Relaxed structures: Fm-3m Ag(100) on I-4 Cu2ZnGeTe4(100)

8 cells of Ag(100) on 1 of Cu2ZnGeTe4(100), with [011] along [010]; the film is strained by +3.8% and +3.3% in the plane and −5.0% along its normal. The learned potential PET-MAD placed the film on the substrate, for up to three pairs of terminations. DFT then relaxed up to 6 Å on each side of the interface, with the rest of the substrate held and the rest of the film rigid, and the same atoms of each slab alone.

The interface (48 Ag, 16 Cu, 8 Ge, 32 Te and 8 Zn atoms), relaxed in r2SCAN+rVV10:
112
Lattice="5.9938 0 0 0 11.93 0 0 0 48" pbc="T T F"
Te 0.993 11.089 6.528
Te 4.999 1.145 6.733
Ge 0.539 3.12 7.956
Zn 2.905 0.108 8.181
Cu 0.443 9.621 8.449
Cu 3.014 5.899 8.962
Te 4.635 4.226 9.6
Te 1.389 7.577 9.599
Te 4.413 10.474 9.682
Te 1.523 1.527 9.847
Cu 3.034 3.007 11.238
Zn 5.919 5.911 11.16
Ge 2.985 8.943 11.23
Cu 5.96 11.893 11.153
Te 4.501 1.475 12.631
Te 1.565 4.49 12.703
Te 1.432 10.455 12.691
Te 4.489 7.44 12.764
Zn 2.997 0 14.196
Ge 0 2.983 14.196
Cu 2.997 5.965 14.196
Cu 0 8.947 14.196
Te 1.504 7.44 15.628
Te 4.429 4.49 15.688
Te 4.562 10.455 15.7
Te 1.493 1.475 15.76
Cu 0 0 17.192
Cu 2.997 2.983 17.192
Zn 0 5.965 17.192
Ge 2.997 8.947 17.192
Te 4.501 1.475 18.625
Te 1.565 4.49 18.697
Te 1.432 10.455 18.685
Te 4.489 7.44 18.757
Zn 2.997 0 20.189
Ge 0 2.983 20.189
Cu 2.997 5.965 20.189
Cu 0 8.947 20.189
Te 1.504 7.44 21.621
Te 4.429 4.49 21.682
Te 4.562 10.455 21.694
Te 1.493 1.475 21.754
Cu 0 0 23.186
Cu 2.997 2.983 23.186
Zn 0 5.965 23.186
Ge 2.997 8.947 23.186
Te 4.501 1.475 24.618
Te 1.565 4.49 24.69
Te 1.432 10.455 24.679
Te 4.489 7.44 24.751
Cu 3.041 5.899 26.133
Cu 5.868 9.042 26.127
Zn 3.089 0 26.268
Ge 0.116 2.809 26.265
Te 1.533 7.538 27.334
Te 4.334 4.291 27.613
Te 4.721 10.532 27.848
Te 1.519 1.116 28.124
Zn 5.8 6.171 28.597
Ge 2.503 9.47 28.924
Cu 2.958 2.871 29.204
Cu 0.807 11.003 29.723
Te 4.195 7.625 30.141
Te 1.211 4.553 30.181
Ag 2.455 0.307 31.552
Ag 5.45 0.298 31.65
Ag 2.455 9.399 31.721
Ag 5.631 9.406 31.692
Ag 5.512 3.119 31.802
Ag 2.75 3.067 31.887
Ag 2.614 6.204 31.961
Ag 5.655 6.153 32.069
Ag 4.085 7.813 33.744
Ag 4.034 10.73 33.695
Ag 1.042 10.778 33.683
Ag 1.079 1.699 33.751
Ag 4.098 1.656 33.752
Ag 1.143 4.647 33.84
Ag 1.108 7.836 33.769
Ag 4.1 4.66 33.854
Ag 2.576 0.24 35.703
Ag 5.575 0.237 35.712
Ag 2.599 3.188 35.729
Ag 5.597 3.196 35.721
Ag 2.599 6.255 35.681
Ag 5.599 6.252 35.663
Ag 2.586 9.248 35.698
Ag 5.576 9.247 35.692
Ag 1.092 1.748 37.645
Ag 4.088 1.748 37.645
Ag 1.092 4.73 37.645
Ag 4.088 4.73 37.645
Ag 1.092 7.713 37.645
Ag 4.088 7.713 37.645
Ag 1.092 10.695 37.645
Ag 4.088 10.695 37.645
Ag 2.588 0.255 39.594
Ag 5.585 0.255 39.594
Ag 2.588 3.238 39.594
Ag 5.585 3.238 39.594
Ag 2.588 6.22 39.594
Ag 5.585 6.22 39.594
Ag 2.588 9.203 39.594
Ag 5.585 9.203 39.594
Ag 1.088 1.748 41.49
Ag 4.085 1.748 41.49
Ag 1.088 4.731 41.49
Ag 4.085 4.731 41.49
Ag 1.088 7.713 41.49
Ag 4.085 7.713 41.49
Ag 1.088 10.696 41.49
Ag 4.085 10.696 41.49

The slab of I-4 Cu2ZnGeTe4(100) alone (16 Cu, 8 Ge, 32 Te and 8 Zn atoms), relaxed in r2SCAN+rVV10:
64
Lattice="5.9938 0 0 0 11.93 0 0 0 38.4" pbc="T T F"
Te 0.993 11.089 7.1
Te 4.999 1.145 7.305
Ge 0.539 3.12 8.528
Zn 2.905 0.108 8.754
Cu 0.443 9.621 9.021
Cu 3.014 5.899 9.534
Te 4.635 4.226 10.172
Te 1.389 7.577 10.171
Te 4.413 10.474 10.254
Te 1.523 1.527 10.42
Zn 5.919 5.911 11.732
Cu 5.96 11.893 11.725
Cu 3.034 3.007 11.81
Ge 2.985 8.943 11.802
Te 4.501 1.475 13.203
Te 1.565 4.49 13.275
Te 4.489 7.44 13.336
Te 1.432 10.455 13.263
Zn 2.997 0 14.768
Ge 0 2.983 14.768
Cu 2.997 5.965 14.768
Cu 0 8.947 14.768
Te 1.504 7.44 16.2
Te 1.493 1.475 16.332
Te 4.429 4.49 16.26
Te 4.562 10.455 16.272
Cu 0 0 17.765
Cu 2.997 2.983 17.765
Zn 0 5.965 17.765
Ge 2.997 8.947 17.765
Te 4.501 1.475 19.197
Te 1.565 4.49 19.269
Te 4.489 7.44 19.329
Te 1.432 10.455 19.257
Zn 2.997 0 20.761
Ge 0 2.983 20.761
Cu 2.997 5.965 20.761
Cu 0 8.947 20.761
Te 1.504 7.44 22.194
Te 1.493 1.475 22.326
Te 4.429 4.49 22.254
Te 4.562 10.455 22.266
Cu 0 0 23.758
Cu 2.997 2.983 23.758
Zn 0 5.965 23.758
Ge 2.997 8.947 23.758
Te 4.501 1.475 25.19
Te 1.565 4.49 25.263
Te 4.489 7.44 25.323
Te 1.432 10.455 25.251
Cu 5.898 9.029 26.692
Zn 3.051 0.017 26.811
Ge 0.02 2.938 26.769
Cu 3.044 5.911 26.767
Te 1.405 7.453 27.963
Te 4.526 4.492 28.283
Te 4.52 10.386 28.341
Te 1.525 1.484 28.464
Cu 0.792 11.06 29.25
Cu 2.501 3.618 29.482
Ge 2.398 9.266 29.575
Zn 5.916 6.237 29.727
Te 3.784 7.365 31.103
Te 1.888 5.237 31.274

The strained slab of Fm-3m Ag(100) alone (48 Ag atoms), relaxed in r2SCAN+rVV10:
48
Lattice="5.9938 0 0 0 11.93 0 0 0 23.04" pbc="T T F"
Ag 2.585 0.258 6.71
Ag 5.582 0.258 6.71
Ag 2.585 3.241 6.71
Ag 5.582 3.241 6.71
Ag 2.585 6.223 6.71
Ag 5.582 6.223 6.71
Ag 2.585 9.206 6.71
Ag 5.582 9.206 6.71
Ag 1.088 1.748 8.607
Ag 4.085 1.748 8.607
Ag 1.088 4.73 8.607
Ag 4.085 4.73 8.607
Ag 1.088 7.713 8.607
Ag 4.085 7.713 8.607
Ag 1.088 10.695 8.607
Ag 4.085 10.695 8.607
Ag 2.587 0.256 10.555
Ag 5.584 0.256 10.555
Ag 2.587 3.238 10.555
Ag 5.584 3.238 10.555
Ag 2.587 6.221 10.555
Ag 5.584 6.221 10.555
Ag 2.587 9.203 10.555
Ag 5.584 9.203 10.555
Ag 1.09 1.747 12.485
Ag 4.087 1.747 12.485
Ag 1.09 4.73 12.485
Ag 4.087 4.73 12.485
Ag 1.09 7.712 12.485
Ag 4.087 7.712 12.485
Ag 1.09 10.695 12.485
Ag 4.087 10.695 12.485
Ag 2.586 0.255 14.433
Ag 5.583 0.255 14.433
Ag 2.586 3.237 14.433
Ag 5.583 3.237 14.433
Ag 2.586 6.22 14.433
Ag 5.583 6.22 14.433
Ag 2.586 9.202 14.433
Ag 5.583 9.202 14.433
Ag 1.086 1.748 16.33
Ag 4.083 1.748 16.33
Ag 1.086 4.731 16.33
Ag 4.083 4.731 16.33
Ag 1.086 7.713 16.33
Ag 4.083 7.713 16.33
Ag 1.086 10.695 16.33
Ag 4.083 10.695 16.33

The interface (48 Ag, 16 Cu, 8 Ge, 32 Te and 8 Zn atoms), relaxed in r2SCAN+rVV10:
112
Lattice="5.9938 0 0 0 11.93 0 0 0 48" pbc="T T F"
Te 4.768 1.416 6.589
Te 1.257 4.609 6.552
Ge 0.028 3.064 8.122
Zn 3.227 0.761 8.41
Cu 2.703 5.321 8.373
Cu 0.016 8.982 9.314
Te 1.702 7.307 9.694
Te 4.49 4.423 9.821
Te 4.277 10.586 9.758
Te 1.372 1.569 9.902
Cu 2.991 2.973 11.31
Zn 0.014 5.985 11.28
Ge 2.981 8.937 11.341
Cu 5.935 11.85 11.265
Te 4.501 1.475 12.744
Te 1.565 4.49 12.816
Te 1.432 10.455 12.804
Te 4.489 7.44 12.876
Zn 2.997 0 14.308
Ge 0 2.983 14.308
Cu 2.997 5.965 14.308
Cu 0 8.947 14.308
Te 1.504 7.44 15.74
Te 4.429 4.49 15.801
Te 4.562 10.455 15.813
Te 1.493 1.475 15.873
Cu 0 0 17.305
Cu 2.997 2.983 17.305
Zn 0 5.965 17.305
Ge 2.997 8.947 17.305
Te 4.501 1.475 18.737
Te 1.565 4.49 18.81
Te 1.432 10.455 18.798
Te 4.489 7.44 18.87
Zn 2.997 0 20.302
Ge 0 2.983 20.302
Cu 2.997 5.965 20.302
Cu 0 8.947 20.302
Te 1.504 7.44 21.734
Te 4.429 4.49 21.795
Te 4.562 10.455 21.806
Te 1.493 1.475 21.867
Cu 0 0 23.299
Cu 2.997 2.983 23.299
Zn 0 5.965 23.299
Ge 2.997 8.947 23.299
Te 4.501 1.475 24.731
Te 1.565 4.49 24.803
Te 1.432 10.455 24.792
Te 4.489 7.44 24.864
Zn 2.928 0.068 26.323
Ge 5.973 2.994 26.263
Cu 3.06 5.896 26.309
Cu 5.971 8.977 26.29
Te 1.413 7.304 27.632
Te 4.642 10.649 27.751
Te 4.635 4.556 27.867
Te 1.382 1.563 27.978
Ge 3.056 8.879 28.895
Cu 2.878 3.284 29.204
Zn 1.081 5.117 29.321
Cu 5.297 0.678 29.447
Te 1.452 10.524 30.209
Te 4.542 7.155 30.3
Ag 4.548 2.679 31.201
Ag 1.435 2.718 31.305
Ag 2.935 5.099 31.359
Ag 3.187 0.262 31.572
Ag 0.099 5.298 31.767
Ag 5.975 0.256 31.916
Ag 0.039 8.851 31.949
Ag 3.021 8.866 31.977
Ag 1.541 7.134 33.65
Ag 4.464 4.279 33.722
Ag 4.525 7.181 33.653
Ag 1.543 10.418 33.733
Ag 4.522 10.44 33.741
Ag 1.606 1.395 33.817
Ag 4.476 1.445 33.819
Ag 1.589 4.235 33.785
Ag 0.04 8.781 35.571
Ag 3.032 8.781 35.576
Ag 0.034 2.854 35.696
Ag 0.028 5.813 35.651
Ag 3.042 5.827 35.677
Ag 0.043 11.799 35.687
Ag 3.036 11.783 35.717
Ag 3.041 2.859 35.754
Ag 1.537 1.35 37.605
Ag 4.534 1.35 37.605
Ag 1.537 4.333 37.605
Ag 4.534 4.333 37.605
Ag 1.537 7.315 37.605
Ag 4.534 7.315 37.605
Ag 1.537 10.298 37.605
Ag 4.534 10.298 37.605
Ag 0.037 2.84 39.554
Ag 3.034 2.84 39.554
Ag 0.037 5.823 39.554
Ag 3.034 5.823 39.554
Ag 0.037 8.805 39.554
Ag 3.034 8.805 39.554
Ag 0.037 11.788 39.554
Ag 3.034 11.788 39.554
Ag 1.533 1.351 41.451
Ag 4.53 1.351 41.451
Ag 1.533 4.333 41.451
Ag 4.53 4.333 41.451
Ag 1.533 7.316 41.451
Ag 4.53 7.316 41.451
Ag 1.533 10.299 41.451
Ag 4.53 10.299 41.451

The slab of I-4 Cu2ZnGeTe4(100) alone (16 Cu, 8 Ge, 32 Te and 8 Zn atoms), relaxed in r2SCAN+rVV10:
64
Lattice="5.9938 0 0 0 11.93 0 0 0 38.4" pbc="T T F"
Te 4.768 1.416 7.021
Te 1.257 4.609 6.984
Ge 0.028 3.064 8.554
Zn 3.227 0.761 8.843
Cu 2.703 5.321 8.805
Cu 0.016 8.982 9.747
Te 1.702 7.307 10.127
Te 4.277 10.586 10.191
Te 1.372 1.569 10.335
Te 4.49 4.423 10.254
Cu 2.991 2.973 11.742
Zn 0.014 5.985 11.712
Cu 5.935 11.85 11.698
Ge 2.981 8.937 11.774
Te 4.501 1.475 13.176
Te 1.565 4.49 13.248
Te 1.432 10.455 13.237
Te 4.489 7.44 13.309
Zn 2.997 0 14.741
Ge 0 2.983 14.741
Cu 2.997 5.965 14.741
Cu 0 8.947 14.741
Te 4.429 4.49 16.234
Te 1.504 7.44 16.173
Te 4.562 10.455 16.245
Te 1.493 1.475 16.306
Cu 0 0 17.738
Cu 2.997 2.983 17.738
Zn 0 5.965 17.738
Ge 2.997 8.947 17.738
Te 4.501 1.475 19.17
Te 1.565 4.49 19.242
Te 1.432 10.455 19.231
Te 4.489 7.44 19.303
Zn 2.997 0 20.735
Ge 0 2.983 20.735
Cu 2.997 5.965 20.735
Cu 0 8.947 20.735
Te 4.429 4.49 22.227
Te 1.504 7.44 22.167
Te 4.562 10.455 22.239
Te 1.493 1.475 22.3
Cu 0 0 23.732
Cu 2.997 2.983 23.732
Zn 0 5.965 23.732
Ge 2.997 8.947 23.732
Te 4.501 1.475 25.164
Te 1.565 4.49 25.236
Te 1.432 10.455 25.224
Te 4.489 7.44 25.297
Cu 5.937 8.997 26.719
Zn 2.948 0.061 26.795
Ge 0.024 2.905 26.766
Cu 3.089 5.906 26.827
Cu 0.794 5.337 27.636
Te 1.69 7.718 28.104
Te 4.566 10.509 28.24
Te 1.589 1.637 28.401
Te 4.52 4.407 28.377
Zn 5.706 6.692 29.41
Cu 0.485 11.585 29.412
Ge 3.091 9.175 30.005
Te 4.34 7.418 31.364
Te 1.628 10.62 31.401
